Relaxed point defects in Zr2WP2O12 (Pbcn)

Each is one defect in a periodic cell, named by the atoms that it adds and removes. Nearby atoms may have rearranged, and its site needn't be the most stable one. Unless it was free, the lattice is the bulk crystal's, which may come from another functional.

P in place of one O atom (O47P9W4Zr8, charge -1), loosely relaxed in r2SCAN:
68
Lattice="0 9.2302 0 0 0 9.407 12.385 0 0" pbc="T T T"
O 8.947 6.487 0.086
O 9.719 1.888 0.175
Zr 1.651 2.037 0.47
Zr 4.608 6.672 0.457
O 8.038 4.23 0.612
O 10.529 8.829 0.664
O 6.59 6.259 0.829
O 12.091 1.532 0.921
P 8.002 5.713 0.993
P 10.651 1.06 1.076
O 7.08 1.343 1.186
O 1.227 4.025 1.23
O 11.606 6.187 1.29
O 4.963 8.57 1.508
W 0.077 4.957 2.235
W 6.172 0.342 2.344
O 2.204 1.415 2.339
O 4.061 5.925 2.268
O 10.224 1.229 2.539
O 8.423 5.869 2.463
O 11.265 3.797 2.818
O 7.297 8.487 3.184
O 5.359 1.407 3.514
O 0.934 5.803 3.554
P 4.435 5.697 3.741
P 1.782 1.088 3.776
O 0.385 1.644 4.036
O 5.887 6.103 3.958
O 1.834 8.813 3.993
O 4.257 4.211 4.062
Zr 10.798 2.19 4.268
Zr 7.853 6.672 4.256
O 3.525 6.523 4.642
O 2.774 1.767 4.725
O 8.822 2.683 4.71
O 9.634 7.504 4.747
Zr 4.58 2.542 5.178
Zr 1.61 7.114 5.176
O 10.53 0.507 5.42
O 11.158 3.903 5.396
O 8.171 5.008 5.373
O 12.022 7.714 5.379
O 6.519 3.144 5.502
P 7.984 3.516 5.673
P 10.623 8.234 5.67
O 7.062 7.788 5.919
O 5.13 0.711 6.234
O 1.195 5.484 6.32
W 12.176 4.411 6.806
O 2.211 8.062 6.929
O 4.066 3.317 6.979
O 8.409 3.249 7.128
O 10.252 7.938 7.13
W 6.256 8.864 7.08
P 0.615 2.51 7.48
O 7.478 0.624 7.911
O 11.222 5.281 8.1
O 5.355 7.866 8.247
P 4.496 3.474 8.441
P 1.843 8.1 8.417
O 5.896 2.898 8.61
O 0.388 7.697 8.59
O 4.509 4.958 8.8
Zr 10.825 7.134 8.935
O 2.08 0.259 9.001
Zr 7.892 2.501 8.96
O 2.743 7.143 9.212
O 3.52 2.743 9.355

P in place of one O atom (O47P9W4Zr8, charge -3), loosely relaxed in r2SCAN:
68
Lattice="0 9.2302 0 0 0 9.407 12.385 0 0" pbc="T T T"
O 3.459 2.888 0.011
O 9.001 6.282 0.03
O 9.648 1.768 0.236
Zr 1.528 2.158 0.308
Zr 4.634 6.743 0.458
O 12.048 1.348 0.621
O 10.453 8.666 0.739
O 7.932 4.166 0.767
O 6.631 6.308 0.782
P 10.655 0.906 1.031
P 8.006 5.681 1.004
O 7.095 1.245 1.144
O 11.542 5.854 1.283
O 0.932 3.793 1.365
O 4.934 8.537 1.682
O 2.132 1.314 2.182
O 4.11 5.824 2.214
W 6.202 0.359 2.407
O 10.451 1.171 2.537
O 8.407 5.94 2.462
W 12.254 4.688 2.565
O 10.668 3.962 3.096
O 7.344 8.521 3.273
O 5.585 1.617 3.511
O 0.776 5.985 3.493
P 1.877 1.185 3.685
P 4.397 5.726 3.72
O 5.853 6.115 3.982
O 1.38 8.996 4.011
O 4.166 4.276 4.158
Zr 10.606 2.208 4.322
Zr 7.841 6.712 4.28
P 0.756 2.871 4.389
O 3.184 1.353 4.489
O 3.457 6.66 4.477
O 8.636 2.603 4.858
O 9.589 7.525 4.861
Zr 1.485 7.139 5.045
Zr 4.622 2.566 5.197
O 8.243 5.027 5.365
O 10.625 0.466 5.463
O 6.437 3.361 5.643
O 11.95 7.575 5.556
P 7.932 3.595 5.783
P 10.59 8.201 5.823
O 10.903 3.491 5.994
O 7.062 7.729 5.983
O 1.231 5.386 6.141
O 5.251 0.792 6.232
W 0.04 4.154 6.762
O 2.166 7.958 6.865
O 3.98 3.287 7.014
W 6.324 8.903 7.106
O 8.33 3.389 7.247
O 10.202 7.96 7.271
O 7.584 0.683 7.871
O 11.525 5.298 7.891
O 0.858 3.052 7.964
O 5.378 7.987 8.318
P 1.855 8.177 8.346
P 4.454 3.521 8.457
O 2.058 0.413 8.691
O 5.832 2.889 8.65
O 4.531 5.029 8.727
O 0.438 7.734 8.681
Zr 7.851 2.477 9.02
Zr 10.966 6.903 9.05
O 2.818 7.339 9.216

P in place of one O atom (O47P9W4Zr8, charge +2, atomic moments summing to 0.8 μB), loosely relaxed in r2SCAN:
68
Lattice="0 9.2302 0 0 0 9.407 12.385 0 0" pbc="T T T"
O 9.728 2.011 0.062
O 8.777 6.732 0.081
O 2.74 7.842 0.072
Zr 4.558 6.676 0.395
Zr 2.892 0.871 0.497
O 10.714 9.005 0.533
O 8.162 4.367 0.555
O 12.106 1.837 0.741
O 6.454 6.205 0.757
P 10.666 1.23 0.961
O 0.745 4.124 0.976
P 7.931 5.812 0.963
O 7.086 1.569 1.162
O 4.751 9.011 1.214
O 11.196 6.219 1.442
W 6.126 0.504 2.201
O 2.244 0.98 2.331
W 12.212 5.062 2.293
O 4.037 6.112 2.258
O 10.353 1.365 2.434
O 8.287 5.984 2.431
O 7.121 8.484 2.95
O 11.211 3.972 3.239
O 0.938 5.918 3.365
O 5.376 1.489 3.454
P 4.384 5.709 3.712
P 1.79 0.957 3.834
O 0.444 1.647 3.893
O 4.284 4.191 3.889
O 5.792 6.177 4.022
Zr 7.742 6.733 4.24
Zr 10.856 2.069 4.345
O 1.735 8.74 4.279
O 2.817 1.746 4.635
O 8.957 2.753 4.7
O 3.398 6.372 4.662
O 9.581 7.438 4.724
Zr 4.602 2.599 5.127
Zr 1.521 6.895 5.214
O 10.653 0.346 5.334
O 8.108 5.038 5.28
O 6.576 3.071 5.432
O 11.949 7.429 5.476
P 8.017 3.548 5.605
P 10.59 8.085 5.661
O 7.063 7.989 5.842
O 11.585 2.964 6.128
O 5.006 0.761 6.244
O 1.025 5.165 6.347
O 4.032 3.395 6.946
O 2.23 7.613 7.014
O 8.466 3.331 7.06
O 10.175 7.915 7.133
W 6.177 8.937 7.055
W 12.221 4.174 7.296
O 7.288 0.779 7.94
O 11.095 5.253 8.165
O 5.3 7.836 8.174
P 1.668 8.058 8.337
O 1.58 0.372 8.406
P 4.533 3.559 8.375
O 6.033 3.452 8.455
O 0.37 7.393 8.695
Zr 7.89 2.675 8.871
O 4.07 4.925 8.924
Zr 10.671 7.215 8.96
O 3.97 2.412 9.258
P 0.738 2.845 9.336

P in place of one O atom (O47P9W4Zr8, charge +4, atomic moments summing to 0.8 μB), loosely relaxed in r2SCAN:
68
Lattice="0 9.2302 0 0 0 9.407 12.385 0 0" pbc="T T T"
O 8.831 6.415 0.102
O 9.821 1.889 0.183
Zr 4.568 6.532 0.36
Zr 1.587 2.423 0.664
O 8.042 4.099 0.653
O 10.572 8.826 0.705
O 12.23 1.484 0.806
O 6.464 6.009 0.77
P 7.918 5.585 0.992
P 10.753 1.054 1.072
O 7.075 1.257 1.06
O 5.013 8.451 1.312
O 1.135 4.18 1.434
O 11.391 6.167 1.4
W 6.182 0.233 2.179
O 3.901 5.999 2.193
W 12.268 5.057 2.434
O 8.284 5.781 2.47
O 10.463 1.283 2.552
O 2.311 1.747 2.595
O 7.363 8.45 2.99
O 11.169 3.889 3.14
O 5.344 1.304 3.408
P 4.35 5.832 3.647
O 0.741 5.875 3.762
P 1.798 1.196 3.906
O 4.314 4.289 3.914
O 5.76 6.308 3.873
O 1.962 8.927 4.026
Zr 7.802 6.697 4.193
O 0.454 1.702 4.288
Zr 10.776 2.134 4.391
O 3.365 6.48 4.608
Zr 4.895 2.668 4.764
O 8.952 2.932 4.752
O 9.582 7.442 4.775
O 2.845 1.799 5.077
Zr 1.521 7.252 5.096
O 10.42 0.467 5.44
O 11.97 7.741 5.443
O 6.622 3.033 5.526
O 7.968 5.12 5.481
O 6.868 8.031 5.696
P 10.529 8.197 5.715
P 8.051 3.631 5.75
O 11.522 3.332 6.029
O 4.619 0.709 6.327
P 3.15 1.411 6.72
O 3.906 2.928 6.92
O 2.095 8.128 6.882
W 6.083 8.871 7.006
O 1.328 5.88 7.072
O 8.454 3.319 7.182
W 0.031 4.293 7.228
O 10.151 7.925 7.17
O 7.314 0.606 7.794
O 11.212 5.338 8.03
P 1.605 7.181 7.997
O 5.413 7.687 8.111
O 1.113 3.169 8.195
O 5.895 2.824 8.484
P 4.474 3.27 8.47
O 0.32 7.602 8.643
O 4.268 4.738 8.696
Zr 7.979 2.453 8.953
O 2.7 6.965 9.014
Zr 10.661 7.15 8.978
O 3.558 2.393 9.335

P in place of one O atom (O47P9W4Zr8, charge -2, atomic moments summing to 0.9 μB), loosely relaxed in r2SCAN:
68
Lattice="0 9.2302 0 0 0 9.407 12.385 0 0" pbc="T T T"
O 3.457 2.882 0.007
O 8.999 6.286 0.033
O 9.633 1.781 0.247
Zr 1.531 2.137 0.323
Zr 4.624 6.719 0.452
O 12.04 1.355 0.617
O 10.438 8.679 0.737
O 7.929 4.169 0.768
O 6.623 6.31 0.779
P 10.648 0.918 1.034
P 8 5.688 1.001
O 7.06 1.189 1.096
O 11.538 5.874 1.288
O 0.933 3.793 1.353
O 4.924 8.543 1.717
O 2.133 1.303 2.177
O 4.115 5.839 2.211
W 6.204 0.349 2.404
O 10.446 1.176 2.539
W 12.256 4.697 2.543
O 8.394 5.948 2.464
O 10.684 3.965 3.094
O 7.345 8.533 3.276
O 5.624 1.605 3.512
O 0.779 5.979 3.489
P 1.889 1.183 3.685
P 4.399 5.734 3.72
O 5.854 6.121 3.983
O 1.401 8.994 4.02
O 4.175 4.273 4.141
Zr 10.623 2.2 4.321
Zr 7.848 6.687 4.28
P 0.769 2.857 4.386
O 3.212 1.356 4.467
O 3.451 6.65 4.481
O 8.653 2.614 4.852
O 9.57 7.521 4.875
Zr 1.476 7.144 5.04
Zr 4.613 2.59 5.194
O 8.233 5.029 5.383
O 10.616 0.463 5.464
O 11.939 7.571 5.547
O 6.442 3.343 5.642
P 7.937 3.585 5.781
P 10.584 8.2 5.824
O 10.929 3.506 5.988
O 7.028 7.736 5.98
O 5.252 0.778 6.228
O 1.214 5.381 6.151
W 0.034 4.166 6.804
O 2.153 7.952 6.859
O 3.988 3.275 7.009
W 6.326 8.912 7.108
O 8.333 3.374 7.248
O 10.204 7.955 7.275
O 7.597 0.679 7.842
O 11.52 5.299 7.914
O 0.854 3.046 7.966
P 1.853 8.174 8.341
O 5.411 8.036 8.361
P 4.454 3.51 8.458
O 5.836 2.885 8.648
O 2.06 0.41 8.691
O 4.53 5.022 8.722
O 0.438 7.733 8.688
Zr 7.854 2.498 9.02
Zr 10.956 6.939 9.058
O 2.828 7.335 9.2

P in place of one Zr atom (O48P9W4Zr7, charge +1), loosely relaxed in r2SCAN:
68
Lattice="0 9.2302 0 0 0 9.407 12.385 0 0" pbc="T T T"
O 9.72 1.939 0.032
O 3.104 2.589 0.125
O 9.003 6.462 0.141
P 1.473 2.122 0.398
Zr 4.524 6.674 0.434
O 12.179 1.719 0.621
O 7.992 4.222 0.615
O 10.653 8.93 0.626
O 6.535 6.228 0.668
P 10.731 1.204 0.911
P 7.942 5.713 0.967
O 11.77 5.941 1.19
O 7.165 1.317 1.267
O 1.208 3.571 1.386
O 5.067 8.486 1.522
O 1.946 1.237 1.803
W 0.188 4.822 2.306
O 4.001 5.917 2.286
W 6.216 0.306 2.388
O 10.396 1.442 2.391
O 8.276 5.891 2.452
O 11.302 3.984 3.19
O 7.372 8.511 3.252
P 1.734 1.098 3.373
O 5.363 1.368 3.529
O 1.079 5.801 3.491
O 0.379 1.663 3.745
P 4.4 5.734 3.76
O 1.813 8.839 3.757
O 5.835 6.189 3.948
O 2.804 1.855 4.155
O 4.249 4.272 4.19
Zr 10.821 2.114 4.278
Zr 7.8 6.66 4.283
O 3.493 6.593 4.662
O 9.646 7.382 4.807
O 8.963 2.735 4.892
Zr 1.655 7.272 5.138
Zr 4.514 2.494 5.158
O 10.639 0.384 5.334
O 6.496 2.979 5.431
O 8.023 4.972 5.39
O 12.056 7.563 5.367
P 7.908 3.486 5.724
P 10.661 8.115 5.67
O 11.741 3.248 5.946
O 7.061 7.85 5.911
O 4.938 0.627 6.177
O 1.301 5.345 6.384
O 2.049 8.298 6.937
W 6.125 8.842 7.045
O 3.852 3.1 7.099
O 8.18 3.275 7.217
W 0.196 4.21 7.185
O 10.35 7.895 7.161
O 7.239 0.67 7.944
O 11.402 5.255 7.974
O 5.273 7.728 8.139
O 0.987 3.073 8.42
P 1.749 8.455 8.449
P 4.146 3.353 8.595
O 0.392 7.832 8.724
O 1.708 0.762 8.789
O 5.546 2.845 8.933
O 4.041 4.859 8.923
Zr 7.704 2.494 9.031
Zr 10.852 7.181 9.007
O 2.803 7.733 9.286

P in place of one W atom (O48P9W3Zr8, charge -1), loosely relaxed in r2SCAN:
68
Lattice="0 9.2302 0 0 0 9.407 12.385 0 0" pbc="T T T"
O 9.629 1.755 0.066
O 8.985 6.431 0.13
Zr 4.579 6.711 0.425
Zr 1.541 2.204 0.518
O 8.051 4.195 0.677
O 12.005 1.539 0.763
O 6.574 6.212 0.762
O 10.532 8.754 0.772
P 10.594 1.03 1.01
P 7.984 5.694 1.008
O 7.027 1.359 1.157
O 11.636 5.796 1.34
O 4.999 8.532 1.548
O 0.987 3.963 1.582
O 2.197 1.318 2.24
O 4.041 5.892 2.211
P 12.382 4.88 2.35
W 6.191 0.341 2.351
O 10.189 1.313 2.462
O 8.339 5.891 2.49
O 11.384 3.964 3.108
O 7.379 8.539 3.168
O 0.739 5.788 3.369
O 5.356 1.377 3.529
P 1.788 1.033 3.69
P 4.399 5.696 3.693
O 0.379 1.546 3.936
O 5.808 6.218 3.937
O 1.846 8.757 3.928
O 4.336 4.198 4.027
Zr 10.841 2.205 4.181
Zr 7.805 6.712 4.277
O 2.756 1.753 4.636
O 3.397 6.434 4.57
O 8.946 2.82 4.75
Zr 1.451 7.033 4.952
O 9.532 7.488 4.958
Zr 4.566 2.532 5.156
O 10.545 0.489 5.413
O 8.021 5.034 5.391
O 11.95 7.639 5.372
O 6.561 3.005 5.484
P 7.977 3.534 5.687
P 10.599 8.235 5.79
O 11.509 3.255 5.906
O 6.965 7.873 5.86
O 1.169 5.303 6.195
O 4.98 0.719 6.261
O 2.01 7.978 6.824
O 4.005 3.318 6.953
W -0.001 4.281 7.053
W 6.196 8.925 7.055
O 8.383 3.318 7.154
O 10.377 7.985 7.286
O 7.416 0.725 7.833
O 11.215 5.299 7.918
O 0.881 3.253 8.196
O 5.422 7.893 8.266
P 1.785 8.232 8.318
P 4.407 3.535 8.421
O 5.824 3.009 8.627
O 1.836 0.487 8.694
O 4.358 5.035 8.715
O 0.435 7.636 8.737
Zr 7.819 2.532 8.951
Zr 10.932 7.033 9.154
O 2.852 7.488 9.153
O 3.438 2.82 9.357

W in place of one O atom (O47P8W5Zr8, charge +2), loosely relaxed in r2SCAN:
68
Lattice="0 9.2302 0 0 0 9.407 12.385 0 0" pbc="T T T"
O 9.642 1.753 0.055
O 8.942 6.392 0.063
Zr 1.662 2.01 0.389
Zr 4.618 6.659 0.444
O 12.046 1.619 0.723
O 8.089 4.154 0.729
O 10.618 8.765 0.691
O 6.567 6.14 0.756
P 10.651 1.038 0.934
P 7.987 5.656 1.007
O 6.99 1.408 1.224
O 11.456 5.694 1.231
O 1.416 3.972 1.477
O 5.03 8.515 1.542
O 4.032 5.888 2.243
O 2.093 1.251 2.259
W 6.126 0.38 2.389
O 10.29 1.269 2.43
W 0.286 4.98 2.38
O 8.372 5.944 2.465
O 1.047 6.389 3.164
O 7.33 8.63 3.254
O 11.559 3.743 3.43
O 5.174 1.411 3.518
P 1.518 1.294 3.674
P 4.425 5.749 3.709
O 5.857 6.201 3.916
O 4.266 4.289 4.139
Zr 10.498 1.956 4.27
Zr 7.795 6.745 4.251
O 1.64 9.154 4.323
O 2.43 2.332 4.58
W 0.77 3.44 4.607
O 3.496 6.62 4.574
O 8.778 2.723 4.784
O 9.631 7.379 4.865
Zr 1.647 7.251 5.074
Zr 4.626 2.584 5.179
O 10.752 0.296 5.314
O 8.096 5.046 5.375
O 12.031 7.385 5.488
O 6.494 3.131 5.566
P 7.936 3.596 5.762
O 1.262 5.043 5.762
P 10.675 8.035 5.752
O 11.544 2.97 5.866
O 7.001 7.873 5.892
O 4.936 0.711 6.194
O 3.948 3.297 6.959
W 0.052 4.19 6.997
O 2.108 7.767 6.972
W 6.129 8.903 7.043
O 8.399 3.331 7.183
O 10.322 7.956 7.23
O 11.298 5.378 7.642
O 7.304 0.716 7.87
O 0.93 3.286 8.216
O 5.303 7.861 8.216
P 4.406 3.51 8.413
P 1.777 8.057 8.449
O 5.85 3.068 8.581
O 1.827 0.348 8.68
O 4.252 4.983 8.766
O 0.395 7.516 8.759
Zr 7.783 2.509 8.99
Zr 10.807 7.04 9.037
O 3.51 2.663 9.328
O 2.778 7.387 9.367

W in place of one O atom (O47P8W5Zr8, charge +4, atomic moments summing to 1.9 μB), loosely relaxed in r2SCAN:
68
Lattice="0 9.2302 0 0 0 9.407 12.385 0 0" pbc="T T T"
O 9.728 1.823 0.125
O 8.967 6.396 0.057
Zr 4.586 6.621 0.403
O 8.06 4.153 0.647
Zr 1.562 2.178 0.741
O 6.523 6.103 0.679
O 10.529 8.772 0.713
O 12.127 1.463 0.805
P 10.638 1.019 1.044
P 7.968 5.65 0.954
O 6.974 1.416 1.181
O 1.148 4.032 1.26
O 11.516 6.142 1.344
O 5.035 8.493 1.361
O 3.953 5.968 2.226
W 6.152 0.298 2.276
W 0.012 5.001 2.341
O 8.304 5.89 2.43
O 10.32 1.28 2.514
O 2.267 1.605 2.568
O 7.371 8.506 3.017
O 11.294 3.89 3.139
O 5.242 1.236 3.549
O 0.947 5.913 3.541
P 4.381 5.744 3.683
P 1.742 1.088 3.934
O 5.808 6.182 3.891
O 4.258 4.215 3.978
O 1.866 8.812 3.98
O 0.352 1.607 4.146
Zr 7.786 6.717 4.207
Zr 10.723 2.09 4.336
O 3.445 6.479 4.643
O 8.914 2.854 4.79
O 9.604 7.424 4.778
Zr 4.723 2.575 4.959
O 2.652 1.68 5.104
Zr 1.572 7.13 5.109
O 7.973 5.082 5.426
O 12.021 7.633 5.398
O 10.515 0.417 5.453
O 6.543 3.027 5.51
P 7.976 3.598 5.737
O 6.875 8.106 5.668
P 10.597 8.134 5.689
O 11.557 3.424 5.921
O 1.293 5.335 6.339
O 4.638 0.72 6.528
O 2.156 8.546 6.79
O 3.832 3.159 6.931
W 6.072 8.873 7.037
W 0.228 4.15 7.127
W 2.743 1.346 7.227
O 8.361 3.321 7.185
O 10.285 7.806 7.158
O 7.249 0.646 7.896
O 1.204 2.727 7.914
O 5.439 7.606 8.083
O 11.632 5.125 8.225
P 4.386 3.382 8.41
P 1.834 8.47 8.367
O 5.82 3.02 8.538
O 0.421 7.977 8.595
O 4.011 4.741 8.93
Zr 7.87 2.486 8.971
Zr 10.802 7.134 8.981
O 3.461 2.212 9.056
O 2.85 7.588 9.091

W in place of one O atom (O47P8W5Zr8, charge +6), loosely relaxed in r2SCAN:
68
Lattice="0 9.2302 0 0 0 9.407 12.385 0 0" pbc="T T T"
O 9.826 1.829 0.103
O 8.912 6.415 0.074
Zr 4.656 6.613 0.419
O 8.127 4.134 0.679
O 10.562 8.754 0.7
O 12.217 1.406 0.791
O 6.51 6.01 0.804
Zr 1.631 2.134 0.88
P 10.703 0.998 1.025
P 7.985 5.619 1.011
O 7.05 1.439 1.235
O 1.153 4.002 1.164
O 11.454 6.06 1.282
O 5.091 8.542 1.285
O 3.901 6.114 2.227
W 6.165 0.326 2.28
W 0.002 4.96 2.261
O 10.394 1.256 2.495
O 8.352 5.871 2.475
O 2.274 1.706 2.716
O 7.347 8.514 3.042
O 11.33 3.841 3.092
O 0.935 5.931 3.429
O 5.207 1.271 3.543
P 4.348 5.859 3.672
O 4.194 4.311 3.898
O 5.782 6.249 3.89
P 1.694 1.1 4.024
O 1.833 8.837 3.964
Zr 7.78 6.725 4.214
O 0.347 1.657 4.309
Zr 10.645 2.089 4.317
O 3.416 6.548 4.667
Zr 4.717 2.712 4.839
O 8.852 2.871 4.764
O 9.576 7.442 4.795
Zr 1.481 7.1 4.99
O 2.671 1.638 5.208
O 11.992 7.663 5.385
O 10.474 0.442 5.462
O 6.491 3.065 5.512
O 7.937 5.102 5.458
P 7.943 3.616 5.744
O 6.835 8.187 5.682
P 10.565 8.161 5.695
O 11.426 3.495 5.881
O 1.238 5.29 6.212
O 2.005 8.736 6.76
O 3.905 3.087 6.925
O 4.47 0.585 6.974
W 0.2 4.112 7.023
W 6.124 8.821 7.148
W 2.766 1.362 7.205
O 8.325 3.293 7.182
O 10.283 7.824 7.167
O 1.275 2.525 7.563
O 7.308 0.589 7.972
O 5.673 7.438 8.12
O 11.689 5.081 8.179
P 1.836 8.443 8.335
P 4.434 3.368 8.423
O 5.833 2.939 8.601
O 0.45 7.984 8.639
O 4.041 4.726 8.912
O 2.961 7.62 8.908
O 3.411 2.209 9.024
Zr 7.947 2.479 9.003
Zr 10.73 7.117 8.979

W in place of one O atom (O47P8W5Zr8, charge -2), loosely relaxed in r2SCAN:
68
Lattice="0 9.2302 0 0 0 9.407 12.385 0 0" pbc="T T T"
O 8.941 6.402 0.045
O 9.6 1.608 0.121
Zr 1.565 2.194 0.361
Zr 4.609 6.681 0.459
O 10.74 8.636 0.629
O 8.1 4.157 0.735
O 11.992 1.599 0.793
O 6.578 6.142 0.787
P 10.66 0.868 0.985
P 8.019 5.675 0.992
O 6.974 1.435 1.227
O 11.483 5.573 1.23
O 1.389 3.984 1.301
O 5.045 8.537 1.577
O 2.337 1.287 2.106
O 4.031 5.955 2.267
W 6.147 0.407 2.415
O 10.215 1.002 2.459
O 8.397 5.939 2.465
W 0.287 4.714 2.605
O 11.167 3.628 3.191
O 7.372 8.637 3.229
O 1.066 6.138 3.444
P 1.669 1.236 3.49
O 5.268 1.438 3.588
P 4.434 5.815 3.742
O 5.902 6.197 3.879
O 1.781 9.028 4.02
O 4.243 4.348 4.146
Zr 10.381 1.995 4.239
Zr 7.858 6.74 4.252
W 0.413 3.036 4.419
O 2.51 2.14 4.573
O 3.593 6.722 4.622
O 8.55 2.772 4.736
O 9.646 7.373 4.89
Zr 1.619 7.264 5.095
Zr 4.447 2.624 5.193
O 8.009 5.101 5.45
O 10.46 0.383 5.485
O 12.036 7.689 5.469
O 6.346 3.245 5.661
O 11.274 3.336 5.794
P 7.815 3.623 5.765
O 6.986 7.927 5.836
P 10.619 8.122 5.843
O 4.939 0.749 6.243
O 1.413 5.56 6.324
W 0.257 4.257 6.806
O 2.237 8.102 6.902
O 3.956 3.324 7.015
W 6.148 8.931 7.035
O 8.334 3.332 7.178
O 10.295 7.855 7.283
O 11.3 5.243 7.659
O 7.339 0.73 7.853
O 1.036 3.088 7.917
O 5.396 7.862 8.235
P 1.821 8.162 8.373
P 4.443 3.491 8.467
O 5.894 3.051 8.599
O 0.504 7.458 8.613
O 1.776 0.391 8.788
O 4.332 4.978 8.816
Zr 7.866 2.505 8.991
Zr 11.005 6.71 9.084
O 2.876 7.447 9.246
O 3.566 2.656 9.374

W in place of one O atom (O47P8W5Zr8, charge -4), loosely relaxed in r2SCAN:
68
Lattice="0 9.2302 0 0 0 9.407 12.385 0 0" pbc="T T T"
O 8.922 6.451 0.224
Zr 4.56 6.822 0.259
Zr 1.644 1.996 0.368
O 12.064 1.468 0.67
O 8.094 4.182 0.73
O 10.459 8.793 0.752
O 6.486 6.086 0.902
P 10.608 1.064 0.958
P 7.929 5.671 1.148
O 11.645 5.993 1.137
O 7.097 1.588 1.358
O 1.426 3.861 1.393
O 5.216 8.547 1.422
O 2.163 1.194 2.235
W 0.232 4.94 2.227
O 3.949 6.094 2.203
W 6.259 0.39 2.369
O 10.235 1.412 2.395
O 8.295 5.914 2.607
O 11.468 3.873 3.119
O 7.488 8.644 3.19
O 1.013 6.02 3.44
O 5.227 1.291 3.506
P 4.375 5.729 3.611
P 1.777 1.077 3.707
O 4.308 4.213 3.844
O 0.32 1.469 3.904
O 5.794 6.203 3.867
O 1.989 8.871 4.165
Zr 10.807 2.209 4.25
O 2.637 2.027 4.547
Zr 7.579 6.922 4.532
O 3.467 6.415 4.648
O 8.947 2.992 4.674
O 9.575 7.407 4.911
Zr 4.567 2.543 5.078
Zr 1.609 7.085 5.152
O 10.48 0.456 5.323
O 6.565 3.01 5.346
O 12 7.691 5.436
O 7.911 5.111 5.55
P 7.94 3.595 5.661
P 10.587 8.212 5.718
O 6.664 8.085 5.792
O 11.476 3.219 5.926
O 4.668 0.849 6.206
O 1.225 5.351 6.25
O 4.132 3.631 6.787
O 2.216 7.97 6.951
O 8.355 3.196 7.088
W 0.041 4.258 7.081
O 10.264 8.055 7.212
W 5.674 8.855 7.457
W 3.433 0.453 7.9
O 11.235 5.371 7.889
O 0.967 3.077 8.113
O 5.762 7.105 8.071
O 6.934 0.76 8.236
P 4.454 3.601 8.284
O 5.917 3.307 8.518
O 0.34 7.91 8.643
P 1.886 8.072 8.563
O 3.624 2.408 8.89
Zr 7.771 2.503 8.942
O 4.055 4.884 8.951
Zr 10.775 7.107 8.99
O 9.681 1.805 9.394
O 2.436 6.873 9.372

W in place of one O atom (O47P8W5Zr8, charge +3, atomic moments summing to 0.9 μB), loosely relaxed in r2SCAN:
68
Lattice="0 9.2302 0 0 0 9.407 12.385 0 0" pbc="T T T"
O 9.69 1.802 0.135
O 9.004 6.395 0.064
Zr 4.596 6.599 0.401
Zr 1.55 2.133 0.633
O 8.078 4.156 0.65
O 6.556 6.116 0.685
O 10.509 8.768 0.741
O 12.087 1.468 0.794
P 7.997 5.657 0.956
P 10.618 1.018 1.056
O 6.934 1.419 1.18
O 1.137 4.023 1.229
O 11.537 6.149 1.35
O 4.993 8.49 1.371
O 3.97 5.927 2.233
W 6.118 0.295 2.278
W 0.043 4.986 2.322
O 8.325 5.893 2.438
O 10.296 1.288 2.523
O 2.253 1.606 2.523
O 7.34 8.494 3.008
O 11.306 3.89 3.129
O 0.988 5.898 3.521
O 5.228 1.225 3.562
P 4.379 5.718 3.697
P 1.75 1.116 3.898
O 5.813 6.151 3.898
O 4.246 4.201 4.029
O 1.86 8.83 3.952
O 0.346 1.61 4.121
Zr 7.774 6.715 4.214
Zr 10.74 2.113 4.33
O 3.457 6.493 4.639
O 8.907 2.847 4.782
O 9.575 7.442 4.809
Zr 4.679 2.534 5.011
O 2.64 1.694 5.076
Zr 1.577 7.165 5.082
O 10.521 0.43 5.449
O 7.96 5.068 5.422
O 12.005 7.628 5.354
O 6.532 3.007 5.512
P 7.961 3.58 5.73
O 6.863 8.097 5.666
P 10.601 8.149 5.69
O 11.558 3.445 5.909
O 1.299 5.386 6.32
O 4.659 0.706 6.532
O 2.085 8.551 6.775
O 3.832 3.141 6.959
W 6.071 8.869 7.045
W 0.224 4.207 7.106
O 8.362 3.31 7.178
O 10.325 7.834 7.168
W 2.673 1.322 7.323
O 7.257 0.647 7.898
O 1.19 2.839 7.935
O 5.454 7.596 8.099
O 11.623 5.177 8.207
P 4.401 3.369 8.42
P 1.889 8.458 8.386
O 5.846 3.03 8.521
O 0.461 7.982 8.668
O 4.057 4.741 8.929
Zr 7.854 2.487 8.967
Zr 10.854 7.152 8.995
O 2.866 7.465 9.033
O 3.511 2.237 9.116
